Relaxed structures from a DFT study of an O vacancy near the interface of amorphous Al2O3 on amorphous In3GaZn2O8

They can include metastable forms and reference structures, such as a clean host or a free molecule. Learned potentials proposed many of the starting structures, and made any amorphous part.

A periodic cell (Al52Ga10In30O157Zn20, charge +1, net moment 1 μB), relaxed in r2SCAN:
269
Lattice="11 0 0 0 11 0 0 0 26.1985" pbc="T T T"
O 7.594 9.553 0.132
O 0.371 10.048 0.177
In 8.218 3.531 0.478
In 2.642 3.764 0.713
O 5.612 7.261 0.665
Zn 7.044 0.308 0.811
Zn 3.821 0.342 0.919
O 5.999 3.168 1.121
O 9.309 5.136 1.062
Ga 5.788 5.358 1.055
In 3.515 7.473 1.137
In 9.372 9.042 1.085
O 1.334 7.714 1.165
O 3.924 5.262 1.441
In 0.152 5.987 1.435
Zn 0.006 2.504 1.659
O 9.148 2.215 1.758
O 3.292 9.665 1.76
O 3.344 2.067 1.971
Zn 1.362 9.645 1.992
O 1.074 3.999 2.277
O 5.845 0.171 2.356
O 9.454 7.478 2.431
O 0.872 0.808 2.497
O 8.852 10.507 2.53
In 5.381 2.181 2.821
O 6.577 5.63 2.761
Zn 8.513 5.709 2.752
O 3.947 7.265 3.197
Ga 10.335 0.106 3.45
Ga 2.344 1.52 3.469
Zn 4.181 5.223 3.458
Zn 8.89 2.721 3.598
O 0.583 6.507 3.627
In 4.28 9.431 3.621
O 0.248 9.451 3.625
O 7.178 1.954 3.972
O 9.48 4.491 4.049
Ga 10.211 7.733 4.142
O 6.187 8.929 4.157
In 7.279 10.705 4.154
O 3.54 0.346 4.291
O 4.757 3.562 4.25
Zn 2.315 7.115 4.327
In 0.674 4.435 4.353
O 10.06 1.463 4.61
In 6.472 6.898 4.583
O 2.67 5.286 4.83
O 1.788 2.573 4.873
O 8.576 7.122 5.035
O 2.954 8.709 5.245
Zn 1.191 9.508 5.367
O 8.841 10.143 5.59
In 6.351 2.87 5.676
O 6.894 4.987 5.697
O 10.882 8.1 5.909
O 6.371 0.485 6.01
Zn 4.334 0.488 6.052
In 8.99 4.988 6.098
In 3.191 3.878 6.175
O 5.203 6.943 6.265
O 0.135 4.827 6.354
In 9.171 1.006 6.499
Zn 1.222 1.571 6.501
O 4.542 2.353 6.625
O 8.173 2.94 6.787
In 8.905 8.412 6.879
O 1.236 10.652 6.864
Zn 0.417 6.565 7.086
In 3.904 8.236 7.132
Zn 5.902 5.489 7.317
O 10.651 1.936 7.497
O 4.334 10.293 7.627
O 2.147 2.847 7.717
O 9.387 6.434 7.679
O 1.812 7.748 7.882
O 7.177 8.766 8.01
In 6.465 10.786 8.039
O 4.208 4.717 8.064
Ga 0.93 9.451 8.193
O 8.388 0.575 8.462
In 4.021 2.561 8.696
O 10.187 9.124 8.777
In 7.821 2.788 8.889
O 6.86 4.84 8.942
O 5.967 1.726 8.966
In 0.378 3.038 9.021
O 4.378 7.999 9.245
Zn 8.659 5.632 9.276
O 9.504 3.907 9.765
Zn 2.328 7.514 9.818
O 1.801 9.683 9.817
In 3.929 10.135 9.798
In 6.575 8.149 9.905
O 3.24 1.124 10.01
In 4.863 5.243 10.022
In 9.236 0.134 10.308
Ga 10.181 8.063 10.336
O 6.046 10.177 10.284
O 10.827 1.429 10.428
O 1.783 3.678 10.392
O 8.53 7.205 10.47
Zn 1.448 0.466 10.588
O 0.578 6.933 10.64
O 4.616 3.308 10.736
Zn 5.996 1.842 10.983
O 7.975 1.799 10.951
O 3.223 6.279 11.08
O 6.037 6.502 11.205
Ga 3.001 2.686 11.532
O 9.919 9.502 11.574
In 1.437 5.26 11.728
In 9.337 3.099 11.88
O 3.682 9.461 11.887
Zn 7.865 6.371 12.187
O 2.104 1.218 12.304
In 4.492 7.461 12.308
Zn 5.538 10.371 12.427
O 5.239 1.217 12.64
O 10.799 4.361 12.686
O 7.937 4.526 12.699
O 6.183 8.623 12.736
O 2.751 3.988 12.849
O 10.015 1.485 13.254
Ga 9.889 8.854 13.321
In 2.297 9.39 13.379
Ga 0.83 1.426 13.545
O 8.614 7.534 13.582
O 0.572 8.161 13.759
O 3.316 7.648 13.983
Ga 5.891 1.816 14.24
O 5.556 3.701 14.225
Al 7.302 4.12 14.282
Al 0.053 4.195 14.41
Zn 3.74 4.258 14.379
O 1.229 10.812 14.411
O 7.665 2.381 14.525
In 7.087 8.672 14.578
O 6.437 10.7 14.649
O 0.893 2.712 14.836
O 1.225 5.433 14.787
O 9.399 9.903 14.8
In 9.174 1.092 15.175
Al 0.74 7.073 15.158
O 9.549 4.412 15.348
O 7.212 5.547 15.428
O 3.98 5.743 15.775
Al 3.639 7.574 15.752
O 10.145 7.239 15.945
O 5.572 7.684 15.86
O 3.118 9.47 15.879
Al 8.886 5.954 16.023
O 5.26 1.581 16.059
Al 1.671 10.524 16.077
Al 6.277 0.152 16.331
O 2.958 3.467 16.291
Al 9.673 8.963 16.325
Al 5.67 5.85 16.401
O 1.961 7.106 16.413
Al 2.215 5.187 16.487
Al 1.204 2.554 16.642
O 7.982 8.475 16.59
O 7.964 0.37 16.817
O 10.335 1.989 16.787
O 0.266 9.695 16.849
O 2.06 1.013 16.855
Al 4.468 2.864 17.023
O 0.579 4.265 17.066
Al 9.74 3.647 17.263
O 5.611 4.218 17.319
O 5.544 9.916 17.323
Al 6.436 8.291 17.493
Al 3.871 9.51 17.502
O 8.83 5.239 17.66
O 7.968 2.949 17.783
O 3.979 7.801 17.813
O 6.527 6.479 17.965
Al 7.187 4.512 18.136
Al 8.044 1.298 18.3
O 2.507 5.304 18.274
O 2.665 10.231 18.448
O 4.141 1.989 18.562
Al 0.805 9.616 18.581
O 1.394 2.551 18.685
Al 2.646 6.998 18.68
Al 2.479 1.061 18.753
Al 1.082 4.388 18.971
O 6.564 0.706 19.106
O 10.138 3.508 19.124
O 1.273 8.01 19.055
O 6.862 8.672 19.217
O 10.106 9.132 19.209
O 0.703 0.238 19.334
O 0.036 5.779 19.384
O 9.274 0.9 19.48
Al 10.815 1.892 19.497
Al 7.2 6.925 19.684
Al 9.405 5.101 19.819
Al 10.655 7.466 19.847
Al 5.296 1.763 19.873
O 7.379 4.904 19.876
O 8.915 6.878 19.971
Al 6.403 10.166 20.168
Al 9.452 10.325 20.308
O 3.302 6.743 20.351
O 2.864 0.867 20.602
O 4.831 9.375 20.658
O 1.799 4.238 20.787
O 5.931 3.025 20.934
O 5.943 6.654 20.974
Al 1.16 0.169 21.092
Al 4.541 7.713 21.132
O 0.421 1.842 21.227
O 7.902 10.166 21.205
O 5.427 0.627 21.257
Al 6.108 4.813 21.339
O 9.782 4.71 21.523
Al 2.846 5.467 21.488
Al 3.773 10.594 21.495
O 0.134 7.45 21.561
O 2.109 9.726 21.582
O 10.591 10.4 21.64
Al 1.327 3.066 22.03
O 4.307 4.684 22.14
Al 6.395 1.841 22.333
Al 0.044 5.769 22.419
Al 1.68 8.091 22.369
O 8.057 2.477 22.646
O 3.623 8.032 22.609
O 1.818 6.217 22.703
O 7.147 5 22.83
Al 8.803 4.285 22.931
Al 8.157 10.278 22.979
O 2.708 2.501 23.068
O 0.531 4.006 23.258
O 3.893 10.938 23.299
O 6.73 0.186 23.416
O 9.157 8.924 23.445
Al 10.698 10.088 23.382
Al 4.068 3.589 23.557
O 5.518 2.58 23.687
O 9.751 5.92 23.673
O 0.943 0.385 23.834
O 9.357 0.305 23.895
Al 2.628 0.95 23.944
O 0.817 8.737 23.853
Al 8.595 1.837 24.204
Al 4.103 7.75 24.249
Al 6.56 5.796 24.3
O 4.928 6.257 24.272
Al 5.308 10.743 24.346
Al 9.251 7.426 24.37
O 9.318 3.478 24.569
O 5.342 9.023 24.717
O 7.54 7.196 24.798
Al 0.08 3.797 24.934
O 4.001 3.453 25.342
O 2.806 7.987 25.383
Al 0.817 0.608 25.648
O 7.479 1.848 25.587
Al 5.653 2.571 25.575
Al 1.011 8.351 25.618
O 2.553 0.827 25.692
O 6.691 4.709 25.67
O 5.232 0.749 25.792
O 10.255 7.736 25.796
Al 6.542 8.271 25.798
O 0.247 2.244 25.873
O 1.046 4.864 25.948

A periodic cell (Al52Ga10In30O157Zn20), relaxed in r2SCAN:
269
Lattice="11 0 0 0 11 0 0 0 26.1985" pbc="T T T"
O 7.609 9.563 0.116
O 0.384 10.052 0.159
In 8.219 3.545 0.478
O 5.615 7.264 0.646
In 2.65 3.764 0.712
Zn 7.111 0.325 0.842
Zn 3.857 0.344 0.926
O 9.32 5.147 1.042
Ga 5.791 5.359 1.047
O 6.005 3.175 1.112
In 3.52 7.479 1.135
In 9.386 9.046 1.077
O 1.339 7.719 1.155
O 3.928 5.269 1.43
In 0.166 5.986 1.437
O 9.144 2.22 1.748
Zn 0.006 2.502 1.657
O 3.299 9.666 1.75
O 3.346 2.073 1.963
Zn 1.37 9.656 1.988
O 5.843 0.187 2.326
O 1.075 3.998 2.268
O 9.455 7.484 2.419
O 0.871 0.807 2.486
O 8.844 10.529 2.498
O 6.586 5.631 2.742
Zn 8.521 5.715 2.74
In 5.381 2.191 2.817
O 3.948 7.266 3.191
Ga 10.325 0.108 3.446
Ga 2.344 1.522 3.463
Zn 4.185 5.233 3.456
Zn 8.887 2.728 3.594
O 0.582 6.506 3.614
In 4.277 9.43 3.623
O 0.239 9.454 3.608
O 7.178 1.958 3.963
O 9.482 4.497 4.036
Ga 10.211 7.732 4.134
O 6.194 8.931 4.126
O 4.762 3.574 4.242
In 7.274 10.711 4.154
O 3.551 0.355 4.276
In 0.674 4.431 4.35
Zn 2.312 7.117 4.327
O 10.065 1.476 4.597
In 6.476 6.9 4.573
O 2.665 5.287 4.817
O 1.792 2.574 4.867
O 8.579 7.126 5.023
O 2.947 8.715 5.232
Zn 1.184 9.514 5.356
O 8.855 10.151 5.563
In 6.353 2.876 5.673
O 6.894 4.992 5.689
O 10.888 8.098 5.896
Zn 4.331 0.496 6.046
O 6.37 0.49 6.002
In 8.99 4.992 6.093
In 3.194 3.896 6.178
O 5.194 6.944 6.244
O 0.135 4.827 6.35
In 9.175 1.013 6.491
Zn 1.235 1.573 6.501
O 4.54 2.359 6.618
O 8.181 2.948 6.777
In 8.91 8.421 6.869
O 1.246 10.652 6.855
Zn 0.415 6.566 7.088
In 3.899 8.238 7.123
Zn 5.905 5.505 7.311
O 10.664 1.917 7.501
O 4.332 10.298 7.617
O 2.147 2.859 7.714
O 9.388 6.441 7.67
O 1.81 7.751 7.88
O 7.173 8.774 7.986
In 6.463 10.797 8.037
O 4.211 4.723 8.057
Ga 0.927 9.454 8.188
O 8.385 0.591 8.453
In 4.023 2.571 8.693
O 10.183 9.126 8.771
In 7.821 2.798 8.883
O 6.861 4.854 8.938
O 5.963 1.734 8.97
In 0.375 3.053 9.011
O 4.376 7.995 9.233
Zn 8.664 5.644 9.272
O 9.509 3.922 9.76
Zn 2.34 7.514 9.812
O 1.792 9.698 9.814
In 3.917 10.144 9.776
In 6.579 8.143 9.881
O 3.229 1.138 10.007
In 4.87 5.259 10.017
In 9.223 0.136 10.309
Ga 10.19 8.071 10.336
O 6.04 10.171 10.274
O 10.806 1.457 10.444
O 1.782 3.682 10.39
O 8.54 7.209 10.477
Zn 1.427 0.481 10.577
O 0.592 6.942 10.643
O 4.614 3.322 10.741
O 7.972 1.817 10.953
Zn 6.002 1.885 10.995
O 3.233 6.283 11.089
O 6.047 6.51 11.219
Ga 2.996 2.686 11.522
O 9.948 9.501 11.588
In 1.443 5.266 11.72
In 9.358 3.102 11.868
O 3.685 9.455 11.861
Zn 7.868 6.371 12.188
O 2.103 1.214 12.3
In 4.503 7.468 12.316
Zn 5.544 10.376 12.354
O 5.256 1.212 12.645
O 10.808 4.37 12.694
O 7.948 4.522 12.71
O 6.18 8.646 12.758
O 2.742 3.98 12.853
O 10.025 1.493 13.27
Ga 9.889 8.838 13.323
In 2.267 9.386 13.318
Ga 0.839 1.424 13.549
O 8.612 7.523 13.606
O 0.573 8.15 13.773
O 3.314 7.673 13.987
O 5.56 3.676 14.237
Ga 5.914 1.78 14.253
Al 7.298 4.11 14.281
Al 0.074 4.195 14.412
Zn 3.754 4.253 14.365
O 1.247 10.807 14.41
O 7.677 2.382 14.552
In 7.098 8.7 14.583
O 6.473 10.732 14.683
O 0.908 2.709 14.845
O 1.245 5.432 14.806
O 9.411 9.899 14.806
In 9.187 1.088 15.181
Al 0.76 7.072 15.174
O 9.58 4.415 15.367
O 7.223 5.532 15.44
Al 3.652 7.589 15.748
O 3.993 5.748 15.769
O 5.585 7.688 15.867
O 3.139 9.47 15.909
Al 8.899 5.957 16.019
O 10.164 7.239 15.962
O 5.28 1.582 16.087
Al 1.694 10.52 16.07
O 2.974 3.464 16.298
Al 9.689 8.963 16.329
Al 6.303 0.163 16.367
Al 5.68 5.854 16.401
O 1.982 7.107 16.431
Al 2.237 5.184 16.488
Al 1.221 2.551 16.647
O 7.997 8.478 16.597
O 7.996 0.367 16.841
O 10.351 1.991 16.802
O 2.072 1.006 16.865
O 0.287 9.697 16.852
Al 4.484 2.869 17.03
O 0.601 4.264 17.077
Al 9.761 3.657 17.258
O 5.618 4.227 17.331
O 5.563 9.918 17.343
Al 6.45 8.292 17.497
Al 3.889 9.511 17.524
O 8.848 5.247 17.665
O 7.982 2.959 17.787
O 4.006 7.803 17.834
O 6.544 6.482 17.968
Al 7.202 4.524 18.133
Al 8.07 1.312 18.31
O 2.53 5.302 18.278
O 2.691 10.236 18.479
O 4.154 1.996 18.573
Al 0.825 9.624 18.584
O 1.413 2.553 18.692
Al 2.658 7 18.672
Al 2.496 1.064 18.762
Al 1.099 4.39 18.97
O 6.584 0.715 19.106
O 10.154 3.513 19.125
O 1.288 8.014 19.054
O 6.88 8.673 19.222
O 10.123 9.139 19.212
O 0.717 0.244 19.339
O 0.055 5.785 19.381
O 9.291 0.911 19.495
Al 10.833 1.899 19.498
Al 7.217 6.928 19.685
Al 9.421 5.106 19.812
Al 10.671 7.471 19.844
Al 5.317 1.771 19.872
O 7.394 4.912 19.876
O 8.932 6.884 19.971
Al 6.419 10.171 20.166
O 3.31 6.748 20.349
Al 9.47 10.331 20.311
O 2.873 0.878 20.615
O 4.847 9.381 20.658
O 1.81 4.242 20.787
O 5.952 3.031 20.931
O 5.955 6.659 20.971
Al 1.174 0.176 21.098
Al 4.551 7.718 21.127
O 0.432 1.849 21.23
O 7.917 10.173 21.204
O 5.441 0.633 21.252
Al 6.122 4.818 21.335
O 9.796 4.715 21.517
Al 2.859 5.471 21.484
Al 3.785 10.6 21.494
O 0.15 7.454 21.557
O 2.123 9.729 21.577
O 10.607 10.405 21.643
Al 1.341 3.071 22.032
O 4.32 4.686 22.129
Al 6.411 1.845 22.332
Al 0.057 5.773 22.416
Al 1.694 8.095 22.366
O 8.073 2.481 22.642
O 3.635 8.038 22.604
O 1.832 6.221 22.701
O 7.162 5.007 22.823
Al 8.817 4.292 22.926
Al 8.173 10.287 22.978
O 2.722 2.51 23.068
O 0.542 4.013 23.256
O 3.908 10.944 23.295
O 6.743 0.192 23.408
O 9.171 8.932 23.44
Al 10.714 10.096 23.386
Al 4.084 3.599 23.555
O 5.533 2.59 23.679
O 9.759 5.929 23.662
O 0.963 0.393 23.829
O 0.832 8.743 23.846
O 9.372 0.313 23.892
Al 2.649 0.959 23.948
Al 8.612 1.847 24.204
O 4.938 6.257 24.249
Al 4.117 7.753 24.244
Al 6.571 5.802 24.292
Al 5.324 10.748 24.344
Al 9.261 7.433 24.364
O 9.331 3.489 24.561
O 5.355 9.026 24.705
O 7.549 7.204 24.787
Al 0.091 3.802 24.934
O 4.013 3.46 25.335
O 2.816 7.987 25.373
Al 0.836 0.614 25.648
O 7.494 1.854 25.582
Al 5.663 2.571 25.572
Al 1.022 8.354 25.613
O 2.57 0.833 25.694
O 6.697 4.714 25.657
O 5.24 0.76 25.776
O 10.267 7.742 25.784
Al 6.555 8.281 25.794
O 0.251 2.245 25.864
O 1.059 4.868 25.94

A periodic cell (Al52Ga10In30O157Zn20, charge +2), relaxed in HSE06:
269
Lattice="11 0 0 0 11 0 0 0 26.1985" pbc="T T T"
O 7.591 9.556 0.139
O 0.383 10.05 0.183
In 8.219 3.533 0.46
In 2.676 3.777 0.709
O 5.605 7.321 0.669
Zn 7.014 0.303 0.787
Zn 3.799 0.344 0.902
O 6.022 3.15 1.087
O 9.343 5.102 1.09
Ga 5.809 5.441 1.053
In 3.512 7.492 1.124
O 1.332 7.693 1.144
In 9.348 9.026 1.085
O 3.952 5.275 1.432
In 0.17 5.97 1.417
Zn 0.016 2.515 1.629
O 9.154 2.231 1.749
O 3.289 9.671 1.771
O 3.36 2.07 1.973
Zn 1.356 9.638 1.974
O 1.098 4.002 2.275
O 5.861 0.179 2.372
O 9.468 7.478 2.429
O 0.879 0.827 2.507
O 8.868 10.478 2.554
In 5.418 2.189 2.784
O 6.586 5.684 2.769
Zn 8.531 5.702 2.754
O 3.936 7.274 3.178
Ga 10.354 0.107 3.432
Zn 4.188 5.205 3.446
Ga 2.36 1.526 3.468
Zn 8.906 2.695 3.593
O 0.592 6.503 3.623
In 4.269 9.425 3.619
O 0.268 9.456 3.626
O 7.185 1.945 3.98
O 9.486 4.472 4.058
Ga 10.226 7.735 4.129
O 4.788 3.541 4.217
O 6.167 8.948 4.177
In 7.281 10.707 4.16
O 3.503 0.316 4.311
In 0.683 4.442 4.334
Zn 2.33 7.095 4.317
O 10.05 1.425 4.623
In 6.493 6.923 4.592
O 2.697 5.266 4.838
O 1.789 2.578 4.869
O 8.58 7.137 5.027
O 2.958 8.688 5.253
Zn 1.207 9.508 5.369
O 8.794 10.153 5.645
In 6.348 2.879 5.651
O 6.907 4.988 5.693
O 10.871 8.111 5.899
Zn 4.354 0.498 6.043
O 6.372 0.497 6.019
In 8.998 4.972 6.084
In 3.157 3.863 6.194
O 0.142 4.852 6.316
O 5.234 6.959 6.271
In 9.163 1.01 6.514
Zn 1.188 1.585 6.496
O 4.544 2.375 6.616
O 8.139 2.93 6.796
In 8.907 8.402 6.871
O 1.183 10.662 6.863
Zn 0.405 6.579 7.063
In 3.917 8.236 7.119
Zn 5.897 5.469 7.302
O 10.614 2.035 7.45
O 4.36 10.28 7.614
O 2.149 2.824 7.735
O 9.367 6.411 7.658
O 1.82 7.75 7.861
O 7.199 8.777 8.016
In 6.483 10.785 8.026
O 4.205 4.709 8.063
Ga 0.929 9.445 8.182
O 8.398 0.574 8.493
In 4.031 2.54 8.685
O 10.2 9.081 8.75
In 7.815 2.791 8.889
O 6.846 4.831 8.944
O 5.98 1.723 8.969
In 0.366 2.997 9.044
O 4.39 8.002 9.215
Zn 8.65 5.619 9.267
O 9.486 3.884 9.783
Zn 2.288 7.534 9.806
O 1.825 9.66 9.79
In 3.948 10.113 9.779
In 6.556 8.142 9.87
O 3.284 1.087 9.979
In 4.834 5.243 10.009
In 9.234 0.181 10.341
Ga 10.143 8.074 10.325
O 6.045 10.15 10.279
O 10.885 1.347 10.35
O 1.735 3.709 10.393
O 8.5 7.206 10.448
Zn 1.522 0.445 10.598
O 4.582 3.312 10.709
O 0.539 6.952 10.651
Zn 5.973 1.826 10.973
O 7.982 1.818 10.964
O 3.195 6.297 11.041
O 5.994 6.526 11.161
Ga 2.969 2.767 11.534
O 9.855 9.521 11.547
In 1.398 5.293 11.722
In 9.276 3.154 11.929
O 3.643 9.468 11.898
Zn 7.822 6.427 12.191
O 2.104 1.298 12.285
In 4.451 7.468 12.278
Zn 5.51 10.355 12.451
O 5.269 1.209 12.639
O 10.778 4.382 12.689
O 7.899 4.577 12.709
O 2.759 4.083 12.826
O 6.127 8.595 12.763
O 10.023 1.524 13.24
Ga 9.88 8.899 13.317
Ga 0.837 1.452 13.542
In 2.331 9.38 13.458
O 8.586 7.607 13.554
O 0.561 8.195 13.754
O 3.32 7.622 13.978
Ga 5.89 1.83 14.237
O 5.54 3.707 14.221
Al 7.276 4.143 14.29
Al 0.042 4.216 14.416
Zn 3.72 4.267 14.397
O 1.263 10.844 14.4
O 7.665 2.402 14.486
In 7.052 8.676 14.587
O 6.424 10.698 14.65
O 0.901 2.742 14.822
O 1.204 5.459 14.778
O 9.413 9.953 14.788
In 9.167 1.129 15.167
Al 0.716 7.093 15.15
O 9.535 4.427 15.342
O 7.203 5.565 15.432
O 3.974 5.751 15.791
Al 3.629 7.561 15.756
O 3.108 9.478 15.837
O 10.113 7.26 15.917
O 5.563 7.691 15.866
O 5.261 1.596 16.047
Al 8.878 5.956 16.028
Al 1.666 10.546 16.086
Al 6.271 0.163 16.328
O 2.957 3.489 16.283
Al 9.659 8.99 16.299
Al 5.663 5.864 16.417
O 1.942 7.121 16.395
Al 2.197 5.209 16.49
Al 1.197 2.579 16.633
O 7.968 8.52 16.571
O 7.955 0.407 16.798
O 2.055 1.045 16.835
O 10.329 2.015 16.755
O 0.254 9.706 16.829
Al 4.466 2.879 17.018
O 0.571 4.283 17.055
Al 9.738 3.659 17.268
O 5.614 4.229 17.319
O 5.531 9.926 17.314
Al 6.436 8.308 17.492
Al 3.86 9.511 17.467
O 8.828 5.25 17.66
O 7.975 2.966 17.783
O 3.953 7.808 17.792
O 6.528 6.496 17.963
Al 7.189 4.523 18.139
Al 8.039 1.315 18.294
O 2.488 5.323 18.271
O 2.634 10.241 18.377
O 4.139 1.999 18.549
Al 0.79 9.621 18.562
Al 2.473 1.072 18.729
O 1.388 2.564 18.67
Al 2.636 7.01 18.688
Al 1.07 4.4 18.971
O 6.56 0.72 19.095
O 10.146 3.522 19.121
O 1.266 8.024 19.053
O 6.851 8.68 19.213
O 10.101 9.141 19.197
O 0.702 0.245 19.316
O 0.03 5.792 19.385
O 9.28 0.915 19.457
Al 10.821 1.903 19.491
Al 7.196 6.934 19.684
Al 9.401 5.117 19.82
Al 10.649 7.479 19.845
Al 5.287 1.771 19.865
O 7.377 4.915 19.876
O 8.91 6.89 19.965
Al 6.402 10.181 20.162
O 3.305 6.749 20.348
Al 9.458 10.343 20.289
O 2.873 0.853 20.565
O 4.836 9.379 20.662
O 1.8 4.25 20.782
O 5.917 3.036 20.93
O 5.941 6.657 20.973
Al 1.169 0.172 21.069
Al 4.542 7.718 21.132
O 5.431 0.634 21.243
O 0.44 1.847 21.211
O 7.909 10.188 21.183
Al 6.106 4.822 21.346
O 9.775 4.725 21.522
Al 2.844 5.477 21.49
Al 3.774 10.597 21.482
O 0.131 7.461 21.556
O 2.111 9.736 21.582
O 10.596 10.414 21.619
Al 1.324 3.08 22.021
O 4.302 4.696 22.155
Al 6.396 1.853 22.32
Al 0.037 5.782 22.41
Al 1.676 8.096 22.362
O 8.052 2.498 22.636
O 3.617 8.031 22.604
O 1.808 6.227 22.694
O 7.14 5.008 22.844
Al 8.802 4.305 22.933
Al 8.169 10.301 22.951
O 2.701 2.506 23.061
O 0.525 4.013 23.25
O 3.894 10.955 23.28
O 6.739 0.198 23.397
O 9.162 8.947 23.423
Al 10.699 10.094 23.358
Al 4.069 3.579 23.55
O 5.514 2.568 23.683
O 9.747 5.938 23.665
O 0.942 0.381 23.824
O 0.81 8.741 23.846
O 9.361 0.323 23.87
Al 2.621 0.951 23.926
Al 8.591 1.847 24.183
Al 4.099 7.769 24.244
Al 6.567 5.822 24.308
O 4.939 6.288 24.298
Al 9.254 7.453 24.348
Al 5.311 10.759 24.314
O 9.32 3.486 24.564
O 5.338 9.046 24.694
O 7.542 7.235 24.773
Al 0.087 3.78 24.923
O 4.013 3.447 25.336
O 2.806 8.011 25.383
Al 0.816 0.6 25.628
O 7.477 1.859 25.564
Al 5.648 2.541 25.566
Al 1.003 8.362 25.609
O 2.549 0.831 25.673
O 6.736 4.798 25.721
O 5.234 0.731 25.786
O 10.242 7.764 25.787
Al 6.535 8.296 25.769
O 0.238 2.228 25.856
O 1.061 4.826 25.951
